Relaxed structures from a DFT study of Si on W's site at the 1/2⟨111⟩ screw dislocation in W (Im-3m)

They can include metastable forms and reference structures, such as a clean host or a free molecule. Learned potentials proposed many of the starting structures, and made any amorphous part.

The defect in the dipole's cell (SiW692), relaxed in PBEsol with the first 510 atoms held:
693
Lattice="27.0911 -24.573 1.3645 27.0911 24.573 -1.3645 0 0 8.1959" pbc="T T T"
W 27.739 21.22 -1.048
W 14.846 12.286 -0.56
W 38.057 12.286 -0.622
W 18.725 10.058 -0.394
W 18.725 14.513 -0.394
W 34.188 14.516 -0.444
W 18.73 5.598 -0.292
W 22.596 7.825 -0.271
W 30.321 7.82 -0.297
W 26.46 10.053 -0.285
W 22.595 12.285 -0.315
W 30.324 12.285 -0.341
W 26.46 14.517 -0.285
W 22.596 16.746 -0.27
W 30.321 16.75 -0.297
W 26.457 5.587 -0.202
W 26.457 18.983 -0.201
W 30.312 21.222 -0.164
W 18.73 1.13 -0.056
W 9.648 3.382 -0.082
W 22.593 3.359 -0.137
W 26.447 1.117 -0.048
W 26.448 23.455 -0.047
W 9.663 7.834 0.073
W 18.719 -3.354 0.215
W 14.889 -1.138 0.218
W 13.558 5.616 0.33
W 13.552 10.061 0.293
W 4.501 -1.111 0.377
W 50.966 -1.122 0.412
W 36.767 14.515 0.355
W 14.84 -5.6 0.491
W 8.349 1.134 0.536
W 17.436 7.83 0.506
W 17.432 12.285 0.46
W 32.9 12.285 0.502
W 32.897 16.749 0.546
W 38.052 -10.062 0.614
W 4.494 3.365 0.618
W 21.306 10.056 0.584
W 29.036 10.053 0.603
W 25.172 12.285 0.616
W 21.306 14.514 0.584
W 29.035 14.518 0.603
W 13.577 1.143 0.677
W 17.444 3.369 0.681
W 21.307 5.595 0.679
W 29.031 5.586 0.688
W 25.172 7.822 0.658
W 25.172 16.748 0.659
W 21.307 18.976 0.68
W 29.031 18.985 0.689
W 10.966 -7.831 0.756
W 10.956 -3.378 0.835
W 25.167 3.355 0.781
W 25.166 21.217 0.783
W 21.302 1.125 0.865
W 8.365 5.604 0.854
W 7.092 -5.594 1.009
W 29.011 -3.359 1.044
W 17.446 -1.116 1.026
W 25.157 -1.118 0.955
W 25.147 -18.984 1.107
W 25.147 -5.588 1.108
W 21.292 -3.351 1.072
W 12.257 3.415 1.137
W 12.257 7.837 1.137
W 32.874 -18.973 1.198
W 21.283 -16.751 1.203
W 29.008 -16.746 1.177
W 25.144 -14.517 1.191
W 21.28 -12.286 1.248
W 29.009 -12.286 1.222
W 25.144 -10.054 1.192
W 21.283 -7.821 1.204
W 29.009 -7.825 1.177
W 49.684 -3.36 1.23
W 7.067 -1.116 1.246
W 32.879 -14.514 1.3
W 32.879 -10.059 1.301
W 17.422 -5.593 1.263
W 16.141 10.059 1.327
W 35.477 12.286 1.317
W 16.141 14.512 1.328
W 17.416 -10.056 1.35
W 13.556 -3.378 1.437
W 3.211 1.126 1.408
W 16.149 5.603 1.419
W 35.476 16.746 1.351
W 13.547 -12.287 1.528
W 36.758 -12.287 1.467
W 13.547 -7.831 1.515
W 20.017 7.828 1.501
W 23.884 10.054 1.53
W 31.611 10.053 1.461
W 20.015 12.285 1.454
W 27.748 12.285 1.518
W 23.884 14.516 1.531
W 31.611 14.518 1.461
W 20.017 16.743 1.502
W 10.935 1.141 1.594
W 7.069 3.37 1.591
W 23.882 5.591 1.617
W 27.747 7.82 1.56
W 27.747 16.75 1.561
W 23.882 18.98 1.618
W 31.605 18.983 1.552
W 40.643 -10.062 1.658
W 16.163 1.133 1.737
W 20.019 3.365 1.655
W 27.739 3.351 1.683
W 27.739 21.22 1.684
W 9.673 -5.6 1.781
W 23.876 1.121 1.778
W 27.728 -23.452 1.859
W 20.012 -1.111 1.896
W 27.729 -1.121 1.861
W 10.956 5.617 1.943
W 23.865 -21.221 1.955
W 27.721 -18.98 2.021
W 27.722 -5.591 2.021
W 23.865 -3.352 1.955
W 23.857 -16.751 2.078
W 31.587 -16.744 2.137
W 27.72 -14.516 2.108
W 23.856 -12.286 2.12
W 27.72 -10.055 2.108
W 23.857 -7.821 2.079
W 31.587 -7.828 2.138
W 19.999 -5.588 2.088
W 5.793 -3.355 2.058
W 16.145 -3.365 2.138
W 9.624 -1.138 2.056
W 38.057 12.286 2.11
W 19.993 -14.518 2.177
W 31.589 -12.286 2.185
W 19.993 -10.054 2.177
W 1.929 -1.114 2.218
W 14.85 7.834 2.201
W 14.846 12.286 2.172
W 35.463 -14.513 2.311
W 16.127 -12.286 2.321
W 35.463 -10.06 2.311
W 16.128 -7.826 2.288
W 5.783 1.13 2.329
W 52.247 1.117 2.321
W 18.725 10.058 2.338
W 18.725 14.513 2.338
W 34.188 14.516 2.288
W 14.865 3.382 2.354
W 18.73 5.598 2.44
W 30.321 7.82 2.435
W 26.46 10.053 2.447
W 22.595 12.285 2.417
W 30.324 12.285 2.391
W 26.46 14.517 2.447
W 30.321 16.75 2.435
W 39.348 -12.287 2.501
W 12.256 -10.059 2.502
W 12.257 -5.603 2.502
W 12.258 -1.144 2.499
W 26.457 5.587 2.53
W 22.596 7.825 2.461
W 22.596 16.746 2.462
W 26.457 18.983 2.531
W 9.648 3.382 2.65
W 22.593 3.359 2.595
W 30.312 21.222 2.568
W 18.73 1.13 2.676
W 26.447 1.117 2.684
W 26.448 23.455 2.685
W 22.584 -1.114 2.787
W 9.663 7.834 2.805
W 26.437 -21.217 2.856
W 8.368 -3.366 2.867
W 18.719 -3.354 2.947
W 26.438 -3.355 2.857
W 22.573 -18.986 2.95
W 30.297 -18.976 2.959
W 26.432 -16.749 2.979
W 22.568 -14.518 3.035
W 26.432 -12.285 3.023
W 22.568 -10.053 3.035
W 26.432 -7.823 2.98
W 22.573 -5.587 2.95
W 30.297 -5.596 2.959
W 14.889 -1.138 2.95
W 13.552 10.061 3.025
W 34.168 -16.743 3.132
W 30.298 -14.515 3.054
W 18.704 -12.286 3.137
W 30.298 -10.057 3.055
W 18.707 -7.823 3.093
W 4.501 -1.111 3.109
W 50.966 -1.122 3.144
W 13.558 5.616 3.062
W 36.767 14.515 3.087
W 34.172 -12.286 3.178
W 14.84 -5.6 3.223
W 17.436 7.83 3.238
W 17.432 12.285 3.192
W 32.9 12.285 3.234
W 38.052 -14.512 3.345
W 14.837 -10.058 3.283
W 38.052 -10.062 3.346
W 8.349 1.134 3.268
W 21.306 10.056 3.316
W 29.036 10.053 3.335
W 25.172 12.285 3.348
W 21.306 14.514 3.316
W 29.035 14.518 3.335
W 32.897 16.749 3.278
W 13.577 1.143 3.409
W 4.494 3.365 3.35
W 17.444 3.369 3.413
W 21.307 5.595 3.411
W 29.031 5.586 3.42
W 25.172 7.822 3.39
W 25.172 16.748 3.391
W 21.307 18.976 3.412
W 29.031 18.985 3.421
W 10.966 -7.831 3.488
W 25.167 3.355 3.513
W 25.166 21.217 3.515
W 10.956 -3.378 3.567
W 21.302 1.125 3.597
W 8.365 5.604 3.586
W 7.092 -5.594 3.741
W 25.157 -1.118 3.687
W 29.011 -21.213 3.774
W 25.147 -18.984 3.839
W 25.147 -5.588 3.84
W 21.292 -3.351 3.804
W 29.011 -3.359 3.776
W 17.446 -1.116 3.758
W 32.874 -18.973 3.93
W 21.283 -16.751 3.935
W 29.008 -16.746 3.909
W 25.144 -14.517 3.923
W 25.144 -10.054 3.924
W 21.283 -7.821 3.936
W 29.009 -7.825 3.909
W 12.257 3.415 3.869
W 12.257 7.837 3.869
W 32.879 -14.514 4.032
W 21.28 -12.286 3.98
W 29.009 -12.286 3.954
W 32.879 -10.059 4.033
W 17.422 -5.593 3.995
W 49.684 -3.36 3.962
W 7.067 -1.116 3.978
W 35.477 12.286 4.049
W 17.416 -10.056 4.082
W 3.211 1.126 4.14
W 16.141 10.059 4.059
W 16.141 14.512 4.06
W 35.476 16.746 4.083
W 36.758 -12.287 4.199
W 13.547 -7.831 4.247
W 13.556 -3.378 4.169
W 16.149 5.603 4.151
W 20.017 7.828 4.233
W 31.611 10.053 4.193
W 20.015 12.285 4.186
W 31.611 14.518 4.193
W 20.017 16.743 4.234
W 13.547 -12.287 4.26
W 10.935 1.141 4.326
W 7.069 3.37 4.323
W 23.882 5.591 4.349
W 27.747 7.82 4.292
W 23.884 10.054 4.262
W 27.748 12.285 4.25
W 23.884 14.516 4.263
W 27.747 16.75 4.293
W 31.605 18.983 4.283
W 40.643 -10.062 4.39
W 20.019 3.365 4.387
W 27.739 3.351 4.415
W 23.882 18.98 4.35
W 27.739 21.22 4.416
W 9.673 -5.6 4.513
W 16.163 1.133 4.469
W 23.876 1.121 4.51
W 27.728 -23.452 4.591
W 20.012 -1.111 4.628
W 27.729 -1.121 4.593
W 23.865 -21.221 4.687
W 23.865 -3.352 4.687
W 10.956 5.617 4.675
W 27.721 -18.98 4.753
W 23.857 -16.751 4.81
W 27.72 -14.516 4.84
W 27.72 -10.055 4.84
W 23.857 -7.821 4.811
W 19.999 -5.588 4.82
W 27.722 -5.591 4.753
W 5.793 -3.355 4.79
W 9.624 -1.138 4.788
W 38.057 12.286 4.842
W 31.587 -16.744 4.869
W 19.993 -14.518 4.909
W 23.856 -12.286 4.852
W 31.589 -12.286 4.917
W 19.993 -10.054 4.909
W 31.587 -7.828 4.87
W 16.145 -3.365 4.87
W 14.85 7.834 4.933
W 14.846 12.286 4.904
W 35.463 -14.513 5.043
W 35.463 -10.06 5.043
W 16.128 -7.827 5.02
W 1.929 -1.114 4.95
W 34.188 14.516 5.02
W 16.127 -12.286 5.053
W 5.783 1.13 5.061
W 52.247 1.117 5.053
W 14.865 3.382 5.086
W 18.725 10.058 5.07
W 22.595 12.285 5.149
W 30.324 12.285 5.123
W 18.725 14.513 5.07
W 39.348 -12.287 5.233
W 12.256 -10.059 5.234
W 12.257 -5.603 5.234
W 12.258 -1.144 5.231
W 18.73 5.598 5.172
W 22.596 7.825 5.193
W 30.321 7.82 5.167
W 26.46 10.053 5.179
W 26.46 14.517 5.179
W 22.596 16.746 5.194
W 30.321 16.75 5.167
W 22.593 3.359 5.327
W 26.457 5.587 5.262
W 26.457 18.983 5.263
W 30.312 21.222 5.3
W 18.73 1.13 5.408
W 26.447 1.117 5.416
W 9.648 3.382 5.382
W 26.448 23.455 5.417
W 22.584 -1.114 5.519
W 9.663 7.834 5.537
W 26.437 -21.217 5.588
W 8.368 -3.366 5.599
W 26.438 -3.355 5.589
W 22.573 -18.986 5.682
W 30.297 -18.976 5.691
W 26.432 -16.749 5.711
W 26.432 -7.823 5.712
W 22.573 -5.587 5.682
W 30.297 -5.596 5.691
W 18.719 -3.354 5.679
W 14.889 -1.138 5.682
W 22.568 -14.518 5.767
W 30.298 -14.515 5.786
W 26.432 -12.285 5.755
W 22.568 -10.053 5.767
W 30.298 -10.057 5.786
W 18.707 -7.823 5.825
W 4.501 -1.111 5.841
W 13.558 5.616 5.794
W 13.552 10.061 5.757
W 36.767 14.515 5.819
W 34.168 -16.743 5.864
W 18.704 -12.286 5.869
W 34.172 -12.286 5.91
W 50.966 -1.122 5.876
W 17.432 12.285 5.924
W 14.837 -10.058 6.015
W 14.84 -5.6 5.955
W 8.349 1.134 6
W 17.436 7.83 5.97
W 21.306 10.056 6.048
W 32.9 12.285 5.966
W 21.306 14.514 6.048
W 32.897 16.749 6.01
W 38.052 -14.512 6.077
W 38.052 -10.062 6.078
W 13.577 1.143 6.141
W 4.494 3.365 6.082
W 17.444 3.369 6.145
W 21.307 5.595 6.143
W 25.172 7.822 6.122
W 29.036 10.053 6.067
W 25.172 12.285 6.08
W 29.035 14.518 6.067
W 25.172 16.748 6.123
W 21.307 18.976 6.144
W 10.966 -7.831 6.22
W 25.167 3.355 6.245
W 29.031 5.586 6.152
W 29.031 18.985 6.153
W 25.166 21.217 6.247
W 10.956 -3.378 6.299
W 21.302 1.125 6.329
W 8.365 5.604 6.318
W 25.157 -1.118 6.419
W 29.011 -21.213 6.506
W 7.092 -5.594 6.473
W 21.292 -3.351 6.536
W 29.011 -3.359 6.508
W 17.446 -1.116 6.49
W 25.147 -18.984 6.571
W 29.008 -16.746 6.641
W 29.009 -7.825 6.641
W 25.147 -5.588 6.572
W 12.257 3.415 6.601
W 12.257 7.837 6.601
W 32.874 -18.973 6.662
W 21.283 -16.751 6.667
W 25.144 -14.517 6.655
W 21.28 -12.286 6.712
W 29.009 -12.286 6.686
W 25.144 -10.054 6.655
W 21.283 -7.821 6.668
W 17.422 -5.593 6.727
W 49.684 -3.36 6.693
W 7.067 -1.116 6.71
W 32.879 -14.514 6.764
W 17.416 -10.056 6.814
W 32.879 -10.059 6.765
W 16.141 10.059 6.791
W 35.477 12.286 6.781
W 16.141 14.512 6.792
W 35.476 16.746 6.815
W 36.758 -12.287 6.931
W 13.556 -3.378 6.901
W 3.211 1.126 6.872
W 16.149 5.603 6.883
W 31.611 10.053 6.925
W 20.015 12.285 6.918
W 31.611 14.518 6.926
W 13.547 -12.287 6.992
W 13.547 -7.831 6.979
W 20.017 7.828 6.965
W 27.747 7.82 7.024
W 23.884 10.054 6.994
W 27.748 12.285 6.982
W 23.884 14.516 6.995
W 20.017 16.743 6.966
W 27.747 16.75 7.025
W 31.605 18.983 7.016
W 40.643 -10.062 7.122
W 10.935 1.141 7.058
W 7.069 3.37 7.055
W 20.019 3.365 7.119
W 27.739 3.351 7.147
W 23.882 5.591 7.081
W 23.882 18.98 7.082
W 9.673 -5.6 7.245
W 16.163 1.133 7.201
W 23.876 1.121 7.242
W 27.728 -23.452 7.323
W 27.729 -1.121 7.325
W 23.865 -21.221 7.419
W 23.865 -3.352 7.419
W 20.012 -1.111 7.36
W 10.956 5.617 7.407
W 27.721 -18.98 7.485
W 23.857 -16.751 7.542
W 23.857 -7.821 7.543
W 27.722 -5.591 7.485
W 5.793 -3.355 7.522
W 9.624 -1.138 7.52
W 31.587 -16.744 7.601
W 19.993 -14.518 7.641
W 27.72 -14.516 7.572
W 23.856 -12.286 7.584
W 31.589 -12.286 7.649
W 19.993 -10.054 7.641
W 27.72 -10.055 7.572
W 31.587 -7.828 7.602
W 19.999 -5.588 7.552
W 16.145 -3.365 7.602
W 1.929 -1.114 7.682
W 14.85 7.834 7.665
W 35.463 -14.513 7.775
W 16.127 -12.286 7.785
W 35.463 -10.06 7.775
W 16.128 -7.827 7.752
W 5.783 1.13 7.793
W 52.247 1.117 7.785
W 14.865 3.382 7.819
W 39.348 -12.287 7.966
W 12.256 -10.059 7.966
W 12.257 -5.603 7.966
W 12.258 -1.144 7.963
W 26.437 -21.217 8.32
W 8.368 -3.366 8.331
W 26.438 -3.355 8.321
W 22.584 -1.114 8.251
W 22.573 -18.986 8.414
W 30.297 -18.976 8.423
W 26.432 -16.749 8.443
W 26.432 -7.823 8.444
W 22.573 -5.587 8.414
W 30.297 -5.596 8.423
W 22.568 -14.518 8.499
W 30.298 -14.515 8.518
W 26.432 -12.285 8.487
W 22.568 -10.053 8.499
W 30.298 -10.057 8.519
W 34.168 -16.743 8.596
W 18.704 -12.286 8.601
W 34.172 -12.286 8.642
W 18.707 -7.823 8.557
W 14.837 -10.058 8.748
W 38.052 -14.512 8.809
W 29.011 -21.213 9.238
W 34.189 10.053 -0.441
W 30.314 3.349 -0.158
W 44.512 5.589 -0.115
W 40.65 3.345 0.055
W 40.637 7.823 0.148
W 34.164 -3.367 0.241
W 47.109 -3.366 0.283
W 38.071 -1.084 0.272
W 43.253 -1.132 0.342
W 36.77 5.586 0.428
W 36.768 10.054 0.358
W 47.102 1.11 0.52
W 38.048 -5.607 0.581
W 32.899 7.82 0.551
W 32.885 3.349 0.709
W 43.244 3.36 0.741
W 47.089 5.588 0.717
W 41.939 -7.831 0.833
W 36.759 1.134 0.772
W 29.02 1.113 0.857
W 43.217 7.821 0.916
W 41.948 -3.365 0.983
W 32.879 -1.131 0.981
W 45.819 -5.599 1.069
Si 39.353 1.216 1.122
W 39.348 5.598 1.136
W 39.348 10.055 1.137
W 32.876 -5.598 1.204
W 17.415 -14.518 1.349
W 36.747 -3.365 1.291
W 45.816 -1.131 1.293
W 36.756 -7.831 1.44
W 49.675 1.113 1.417
W 35.48 7.82 1.358
W 41.939 1.136 1.506
W 35.453 3.359 1.534
W 45.811 3.35 1.567
W 31.607 5.586 1.558
W 40.647 -5.608 1.692
W 31.593 1.11 1.755
W 41.926 5.587 1.845
W 44.525 -7.829 1.868
W 35.443 -1.133 1.933
W 41.927 10.054 1.917
W 31.586 -3.365 1.991
W 44.532 -3.368 2.034
W 40.626 -1.082 2.002
W 38.059 7.823 2.126
W 35.459 -5.598 2.228
W 48.393 -1.128 2.225
W 38.05 3.345 2.213
W 34.189 10.054 2.291
W 44.524 1.113 2.363
W 48.382 3.35 2.432
W 34.184 5.588 2.39
W 39.348 -7.834 2.502
W 39.35 -3.399 2.505
W 34.151 1.112 2.642
W 30.312 3.35 2.574
W 44.511 5.59 2.616
W 43.236 -5.599 2.778
W 30.303 -1.127 2.781
W 40.635 3.354 2.779
W 40.637 7.823 2.879
W 34.163 -3.369 2.969
W 47.108 -3.365 3.015
W 38.008 -1.147 3.011
W 18.706 -16.752 3.088
W 34.17 -7.829 3.137
W 43.239 -1.13 3.066
W 36.768 10.055 3.09
W 47.102 1.109 3.249
W 36.762 5.593 3.162
W 38.047 -5.608 3.309
W 32.899 7.821 3.283
W 32.882 3.351 3.442
W 47.089 5.588 3.448
W 36.68 1.119 3.51
W 43.237 3.36 3.477
W 41.94 -7.833 3.564
W 29.02 1.113 3.589
W 43.217 7.821 3.649
W 41.948 -3.369 3.701
W 32.873 -1.132 3.713
W 45.819 -5.6 3.801
W 32.876 -5.598 3.937
W 39.313 1.142 3.877
W 39.343 5.591 3.867
W 39.348 10.055 3.869
W 36.743 -3.374 4.028
W 45.818 -1.131 4.021
W 17.415 -14.518 4.08
W 49.674 1.113 4.149
W 35.479 7.822 4.09
W 36.756 -7.832 4.173
W 41.973 1.125 4.251
W 35.454 3.36 4.263
W 45.807 3.35 4.297
W 31.606 5.587 4.291
W 40.648 -5.612 4.425
W 31.593 1.109 4.49
W 44.525 -7.83 4.601
W 41.926 5.585 4.572
W 41.927 10.055 4.648
W 31.588 -3.364 4.724
W 35.432 -1.143 4.675
W 40.662 -1.147 4.732
W 44.53 -3.369 4.765
W 38.041 3.371 4.948
W 38.058 7.822 4.858
W 35.459 -5.6 4.96
W 48.393 -1.128 4.957
W 34.189 10.054 5.023
W 44.537 1.11 5.092
W 34.184 5.589 5.123
W 39.347 -7.835 5.234
W 39.347 -3.413 5.234
W 48.383 3.35 5.164
W 30.312 3.35 5.306
W 44.511 5.591 5.348
W 34.158 1.109 5.38
W 43.236 -5.601 5.51
W 30.302 -1.127 5.513
W 40.655 3.371 5.518
W 40.638 7.822 5.612
W 34.165 -3.37 5.706
W 47.108 -3.365 5.747
W 38.034 -1.148 5.74
W 18.706 -16.751 5.82
W 43.263 -1.143 5.797
W 36.768 10.055 5.822
W 34.17 -7.829 5.868
W 36.77 5.584 5.898
W 38.047 -5.611 6.044
W 47.103 1.109 5.981
W 32.898 7.821 6.015
W 36.721 1.124 6.221
W 32.888 3.349 6.175
W 43.241 3.361 6.207
W 47.09 5.589 6.18
W 41.94 -7.832 6.296
W 29.021 1.113 6.322
W 41.952 -3.373 6.442
W 32.877 -1.131 6.45
W 43.217 7.823 6.379
W 45.819 -5.6 6.533
W 39.387 1.143 6.567
W 39.352 5.591 6.602
W 39.348 10.055 6.601
W 32.876 -5.598 6.669
W 17.415 -14.518 6.812
W 36.747 -3.369 6.769
W 45.822 -1.132 6.757
W 35.479 7.82 6.821
W 36.755 -7.832 6.905
W 49.675 1.113 6.881
W 42.015 1.12 6.964
W 35.459 3.359 6.993
W 45.814 3.352 7.029
W 31.607 5.586 7.023
W 40.647 -5.608 7.16
W 31.594 1.109 7.221
W 44.525 -7.83 7.332
W 41.934 5.594 7.308
W 35.456 -1.13 7.405
W 41.928 10.055 7.38
W 31.587 -3.365 7.456
W 44.532 -3.369 7.502
W 40.688 -1.142 7.463
W 38.058 7.823 7.59
W 35.459 -5.598 7.692
W 48.392 -1.127 7.689
W 38.063 3.352 7.688
W 44.545 1.112 7.83
W 48.383 3.35 7.896
W 34.185 5.589 7.854
W 39.347 -7.834 7.966
W 39.346 -3.398 7.963
W 34.172 1.112 8.11
W 43.236 -5.599 8.242
W 30.303 -1.127 8.245
W 18.706 -16.751 8.552
W 34.17 -7.828 8.601
